Relaxed structures from a DFT study of interstitial B in SiGe (F-43m); an ordered alloy

They can include metastable forms, forms that only their symmetry keeps from distorting, and reference structures, such as a clean host or a free molecule. Many lattices were held, and may come from another functional. Learned potentials proposed many of the starting structures, and made any amorphous part.

A supercell with the defect (1 B, 108 Ge and 108 Si atoms, net moment 1 μB), relaxed in HSE06:
217
Lattice="-0.0001 0 -16.6403 16.6402 0 0.0001 0 -16.6402 0" pbc="T T T"
Ge 2.741 -13.869 -16.605
Ge 13.891 -13.876 -16.621
Ge 16.632 -11.08 -16.621
Ge 5.559 -5.566 -16.633
Ge 2.788 -2.79 -16.626
Ge 13.855 -2.781 -16.626
Ge 0.008 -0.014 -16.61
Si 6.935 -15.257 -15.255
Si 12.473 -15.252 -15.256
Si 4.175 -12.483 -15.266
Si 9.707 -12.479 -15.258
Si 6.94 -9.711 -15.266
Si 12.46 -9.706 -15.266
Si 4.16 -6.936 -15.252
Si 9.699 -6.943 -15.266
Si 15.252 -6.934 -15.254
Si 9.701 -1.386 -15.257
Si 1.383 -15.263 -15.222
Si 15.247 -12.473 -15.244
Si 1.394 -9.704 -15.249
Si 1.383 -4.164 -15.25
Si 6.933 -4.163 -15.248
Si 12.467 -4.166 -15.245
Si 4.175 -1.397 -15.244
Si 15.24 -1.39 -15.239
Ge 5.555 -13.867 -13.868
Ge 11.09 -13.865 -13.867
Ge 16.622 -13.867 -13.878
Ge 2.793 -11.091 -13.88
Ge 8.322 -11.092 -13.87
Ge 13.845 -11.087 -13.872
Ge 0.001 -8.318 -13.869
Ge 5.564 -8.312 -13.882
Ge 11.087 -8.316 -13.87
Ge 2.773 -5.547 -13.865
Ge 8.322 -5.548 -13.865
Ge 13.869 -5.544 -13.867
Ge 0.001 -2.773 -13.863
Ge 11.076 -2.775 -13.865
Ge 2.798 -0.006 -13.855
Ge 8.32 0.001 -13.863
Ge 13.843 -0.004 -13.861
Ge 5.56 -2.773 -13.848
Si 4.178 -15.253 -12.471
Si 9.706 -15.251 -12.477
Si 15.254 -15.258 -12.499
Si 1.374 -12.477 -12.518
Si 6.935 -12.477 -12.48
Si 12.476 -12.48 -12.48
Si 4.173 -9.695 -12.497
Si 9.705 -9.705 -12.481
Si 15.239 -9.699 -12.492
Si 1.387 -6.932 -12.481
Si 6.937 -6.932 -12.477
Si 12.47 -6.921 -12.486
Si 4.164 -4.161 -12.478
Si 15.251 -4.156 -12.477
Si 9.695 -4.147 -12.467
Si 1.402 -1.394 -12.481
Si 6.94 -1.378 -12.461
Si 12.455 -1.386 -12.473
Ge 5.567 -16.626 -11.064
Ge 11.077 -16.638 -11.077
Ge 2.728 -13.878 -11.141
Ge 8.32 -13.864 -11.09
Ge 13.895 -13.859 -11.121
Ge 0.008 -11.08 -11.124
Ge 5.535 -11.091 -11.107
Ge 11.094 -11.086 -11.09
Ge 2.794 -8.307 -11.104
Ge 8.312 -8.332 -11.087
Ge 13.861 -8.301 -11.103
Ge 0.003 -5.542 -11.094
Ge 5.563 -5.531 -11.092
Ge 11.077 -5.543 -11.095
Ge 2.794 -2.769 -11.086
Ge 13.844 -2.778 -11.098
Ge 8.334 -2.74 -11.059
Ge 16.634 -0.014 -11.115
Si 12.538 -15.269 -9.758
Si 4.071 -12.458 -9.781
Si 1.372 -15.264 -9.729
Si 6.938 -15.219 -9.669
Si 9.722 -12.493 -9.706
Si 15.272 -12.467 -9.732
Si 1.382 -9.684 -9.729
Si 6.936 -9.728 -9.697
Si 12.489 -9.698 -9.71
Si 4.181 -6.927 -9.712
Si 9.701 -6.937 -9.707
Si 15.243 -6.916 -9.71
Si 1.404 -4.164 -9.712
Si 12.456 -4.151 -9.706
Si 6.941 -4.141 -9.696
Si 4.166 -1.373 -9.695
Si 15.256 -1.403 -9.722
Si 9.676 -1.319 -9.638
Ge 5.422 -13.849 -8.412
Ge 11.23 -13.83 -8.398
Ge 0.001 -13.864 -8.345
Ge 2.742 -11.079 -8.335
Ge 8.331 -11.118 -8.3
Ge 13.912 -11.067 -8.339
Ge 0.011 -8.289 -8.336
Ge 5.55 -8.325 -8.319
Ge 11.09 -8.325 -8.322
Ge 2.8 -5.537 -8.324
Ge 8.322 -5.544 -8.318
Ge 13.844 -5.541 -8.325
Ge 11.081 -2.752 -8.317
Ge 16.635 -2.796 -8.335
Ge 5.565 -2.742 -8.307
Ge 2.747 -0.003 -8.324
Ge 13.894 -0.006 -8.328
Ge 8.345 -16.499 -8.182
Si 6.689 -12.366 -7.058
Si 12.552 -12.456 -6.953
Si 4.127 -15.254 -6.935
Si 15.275 -15.257 -6.94
Si 9.988 -15.185 -6.888
Si 1.369 -12.472 -6.944
Si 4.107 -9.669 -6.944
Si 9.717 -9.714 -6.92
Si 15.277 -9.678 -6.945
Si 1.388 -6.907 -6.941
Si 6.937 -6.935 -6.935
Si 12.474 -6.933 -6.933
Si 9.704 -4.15 -6.93
Si 15.253 -4.178 -6.939
Si 4.177 -4.15 -6.93
Si 1.372 -1.409 -6.943
Si 12.531 -1.424 -6.945
Si 6.933 -1.342 -6.9
Ge 7.494 -14.133 -5.792
Ge 11.194 -11.045 -5.572
Ge 13.888 -8.299 -5.557
Ge 2.722 -2.827 -5.553
Ge 2.741 -13.868 -5.55
B 9.437 -13.863 -5.55
Ge 13.9 -13.865 -5.546
Ge 0.003 -11.07 -5.549
Ge 5.454 -11.034 -5.529
Ge 2.748 -8.292 -5.545
Ge 8.323 -8.322 -5.549
Ge 16.622 -5.561 -5.55
Ge 5.556 -5.547 -5.546
Ge 11.089 -5.543 -5.547
Ge 8.313 -2.761 -5.545
Ge 13.891 -2.798 -5.541
Ge 5.409 -0.096 -5.527
Ge 11.212 -0.056 -5.514
Ge 0.001 -0.022 -5.547
Si 1.37 -15.263 -4.155
Si 4.112 -12.476 -4.153
Si 9.918 -12.53 -4.211
Si 15.276 -12.473 -4.155
Si 1.375 -9.684 -4.152
Si 6.948 -9.735 -4.178
Si 12.527 -9.677 -4.156
Si 4.177 -6.947 -4.161
Si 9.707 -6.935 -4.161
Si 15.242 -6.921 -4.156
Si 1.37 -4.203 -4.155
Si 6.935 -4.158 -4.156
Si 12.468 -4.152 -4.157
Si 9.708 -1.368 -4.177
Si 12.549 -15.268 -4.137
Si 4.065 -1.467 -4.135
Si 15.272 -1.412 -4.148
Si 6.667 -15.385 -4.027
Ge 8.351 -11.199 -2.877
Ge 8.32 -16.618 -2.785
Ge 0.003 -13.869 -2.753
Ge 2.745 -11.081 -2.761
Ge 13.891 -11.089 -2.769
Ge 5.567 -8.347 -2.779
Ge 11.086 -8.34 -2.784
Ge 16.63 -8.299 -2.765
Ge 2.789 -5.564 -2.771
Ge 8.322 -5.548 -2.771
Ge 13.842 -5.548 -2.769
Ge 0.008 -2.804 -2.76
Ge 5.534 -2.787 -2.766
Ge 11.083 -2.752 -2.774
Ge 2.74 -0.015 -2.759
Ge 13.907 -0.019 -2.751
Ge 11.192 -13.893 -2.725
Ge 5.442 -13.849 -2.696
Si 15.275 -15.266 -1.362
Si 9.713 -15.236 -1.394
Si 1.374 -12.475 -1.364
Si 6.945 -12.495 -1.411
Si 12.528 -12.476 -1.358
Si 9.691 -9.763 -1.444
Si 4.162 -9.71 -1.39
Si 15.257 -9.694 -1.377
Si 1.392 -6.932 -1.382
Si 6.941 -6.948 -1.391
Si 12.459 -6.945 -1.387
Si 4.169 -4.181 -1.373
Si 9.705 -4.154 -1.388
Si 15.237 -4.171 -1.379
Si 1.38 -1.409 -1.363
Si 6.933 -1.383 -1.398
Si 12.484 -1.387 -1.382
Si 4.097 -15.269 -1.338
Ge 8.319 -13.869 -0.002
Ge 5.564 -11.098 -0.023
Ge 11.088 -11.101 -0.022
Ge 2.777 -8.322 -0.001
Ge 8.331 -8.35 -0.028
Ge 13.856 -8.317 0.002
Ge -0.001 -5.549 0.001
Ge 11.084 -5.548 0
Ge 8.31 -2.774 -0.002
Ge 5.544 -0.003 0.001
Ge 11.087 0.001 -0.009
